Relaxed surfaces of Ir3Fe2 (I4/mmm)

Miller indices refer to the conventional cell with roughly a = 2.8 Å, c = 17.9 Å. A slab's termination, or an adsorbate's site, needn't be the most stable one. Unless it was free, the lattice is the bulk crystal's, which may come from another functional.

A (105) slab (20 Fe and 30 Ir atoms), relaxed in r2SCAN:
50
Lattice="5.4664 0 0 -1.4024 11.2947 0 0 0 23.0868" pbc="T T F"
Fe 1.392 0.575 7.146
Fe 4.125 0.575 7.146
Fe -0.002 7.413 7.196
Fe 2.731 7.413 7.196
Ir 1.358 9.67 7.238
Ir 4.091 9.67 7.238
Ir 0.005 2.862 7.255
Ir 2.738 2.862 7.255
Ir 1.357 5.158 7.278
Ir 4.09 5.158 7.278
Ir 0.012 1.147 9.31
Ir 2.745 1.147 9.31
Ir 1.366 7.969 9.342
Ir 4.099 7.969 9.342
Fe -0.003 10.214 9.337
Fe 2.73 10.214 9.337
Ir 1.371 3.507 9.442
Ir 4.105 3.507 9.442
Fe -0.003 5.773 9.39
Fe 2.73 5.773 9.39
Ir 1.374 6.334 11.543
Ir 4.107 6.334 11.543
Fe 0.006 8.554 11.494
Fe 2.739 8.554 11.494
Ir 1.362 10.813 11.512
Ir 4.095 10.813 11.512
Ir 1.386 1.856 11.575
Ir 4.119 1.856 11.575
Fe 0.008 4.114 11.593
Fe 2.741 4.114 11.593
Ir 1.376 9.162 13.645
Ir 4.109 9.162 13.645
Fe 0.017 2.454 13.749
Fe 2.75 2.454 13.749
Ir 1.382 4.699 13.745
Ir 4.115 4.699 13.745
Fe 0.017 6.896 13.697
Fe 2.75 6.896 13.697
Ir 1.404 0.227 13.777
Ir 4.138 0.227 13.777
Ir 1.39 2.998 15.848
Ir 4.123 2.998 15.848
Ir 1.39 7.511 15.808
Ir 4.124 7.511 15.808
Ir 0.01 9.806 15.832
Ir 2.743 9.806 15.832
Fe 0.025 0.799 15.941
Fe 2.758 0.799 15.941
Fe 0.017 5.256 15.891
Fe 2.75 5.256 15.891

A (103) slab (20 Fe and 30 Ir atoms), relaxed in r2SCAN with the first 18 atoms held:
50
Lattice="5.4664 0 0 1.3451 9.8838 0 0 0 26.2386" pbc="T T F"
Ir 2.748 2.093 11.118
Ir 5.481 2.093 11.118
Fe 2.733 9.779 11.618
Fe 5.466 9.779 11.618
Ir 1.374 7.616 12.134
Ir 4.107 7.616 12.134
Fe 2.748 5.454 12.65
Fe 5.481 5.454 12.65
Ir 1.388 3.256 13.15
Ir 4.121 3.256 13.15
Ir 2.762 0.96 13.605
Ir 5.495 0.96 13.605
Fe 2.748 8.645 14.105
Fe 5.481 8.645 14.105
Ir 1.388 6.483 14.621
Ir 4.121 6.483 14.621
Fe 2.762 4.32 15.137
Fe 5.495 4.32 15.137
Ir 1.369 9.788 7.247
Ir 4.102 9.788 7.247
Fe 2.744 7.675 7.694
Fe 5.477 7.675 7.694
Ir 1.356 5.535 8.239
Ir 4.089 5.535 8.239
Ir 2.739 3.284 8.693
Ir 5.472 3.284 8.693
Fe 1.393 1.083 9.063
Fe 4.126 1.083 9.063
Ir 1.367 8.766 9.654
Ir 4.101 8.766 9.654
Fe 2.728 6.608 10.165
Fe 5.461 6.608 10.165
Ir 1.372 4.395 10.68
Ir 4.105 4.395 10.68
Ir 1.405 2.168 15.659
Ir 4.138 2.168 15.659
Ir 1.387 9.719 16.048
Ir 4.121 9.719 16.048
Fe 2.761 7.507 16.567
Fe 5.494 7.507 16.567
Ir 1.392 5.312 17.169
Ir 4.125 5.312 17.169
Fe 2.76 3.171 17.669
Fe 5.493 3.171 17.669
Ir 1.409 0.951 18.035
Ir 4.142 0.951 18.035
Ir 1.401 8.585 18.509
Ir 4.134 8.585 18.509
Fe 2.763 6.496 18.943
Fe 5.496 6.496 18.943

A (107) slab (24 Fe and 36 Ir atoms), relaxed in r2SCAN:
60
Lattice="5.4664 0 0 1.3164 13.1298 0 0 0 25.104" pbc="T T F"
Ir 2.743 9.978 7.321
Ir 5.476 9.978 7.321
Fe 1.376 12.133 7.587
Fe 4.109 12.133 7.587
Ir 1.415 1.222 7.963
Ir 4.148 1.222 7.963
Fe 2.779 3.406 8.189
Fe 5.512 3.406 8.189
Ir 1.386 5.64 8.665
Ir 4.119 5.64 8.665
Ir 2.749 7.881 8.894
Ir 5.482 7.881 8.894
Fe 1.378 10.14 9.44
Fe 4.111 10.14 9.44
Ir 2.744 12.338 9.788
Ir 5.477 12.338 9.788
Fe 2.787 1.406 10.111
Fe 5.52 1.406 10.111
Ir 1.399 3.604 10.413
Ir 4.132 3.604 10.413
Ir 2.755 5.916 10.927
Ir 5.488 5.916 10.927
Fe 1.382 8.141 11.19
Fe 4.115 8.141 11.19
Ir 2.746 10.346 11.66
Ir 5.48 10.346 11.66
Fe 1.381 12.525 11.983
Fe 4.114 12.525 11.983
Ir 1.417 1.621 12.336
Ir 4.15 1.621 12.336
Ir 2.776 3.915 12.768
Ir 5.51 3.915 12.768
Fe 1.396 6.142 13.121
Fe 4.129 6.142 13.121
Ir 2.763 8.321 13.444
Ir 5.496 8.321 13.444
Fe 1.394 10.525 13.914
Fe 4.127 10.525 13.914
Ir 2.755 12.751 14.177
Ir 5.488 12.751 14.177
Ir 2.794 1.933 14.691
Ir 5.527 1.933 14.691
Fe 1.406 4.131 14.993
Fe 4.139 4.131 14.993
Ir 2.765 6.328 15.316
Ir 5.499 6.328 15.316
Fe 1.399 8.527 15.664
Fe 4.132 8.527 15.664
Ir 2.761 10.786 16.21
Ir 5.494 10.786 16.21
Ir 1.39 13.027 16.439
Ir 4.123 13.027 16.439
Fe 1.414 2.13 16.915
Fe 4.147 2.13 16.915
Ir 2.778 4.315 17.141
Ir 5.512 4.315 17.141
Fe 1.4 6.533 17.517
Fe 4.133 6.533 17.517
Ir 2.767 8.688 17.783
Ir 5.5 8.688 17.783

A (001) slab (8 Fe and 12 Ir atoms), relaxed in r2SCAN:
20
Lattice="3.8755 0 0 0 3.8552 0 0 0 30.4062" pbc="T T F"
Ir 0 0 7.247
Ir 1.938 1.928 7.247
Fe 1.938 0 8.914
Fe 0 1.928 8.914
Ir 0 0 10.728
Ir 1.938 1.928 10.728
Fe 1.938 0 12.459
Fe 0 1.928 12.459
Ir 0 0 14.252
Ir 1.938 1.928 14.252
Ir 1.938 0 16.154
Ir 0 1.928 16.154
Fe 0 0 17.947
Fe 1.938 1.928 17.947
Ir 1.938 0 19.678
Ir 0 1.928 19.678
Fe 0 0 21.492
Fe 1.938 1.928 21.492
Ir 1.938 0 23.159
Ir 0 1.928 23.159
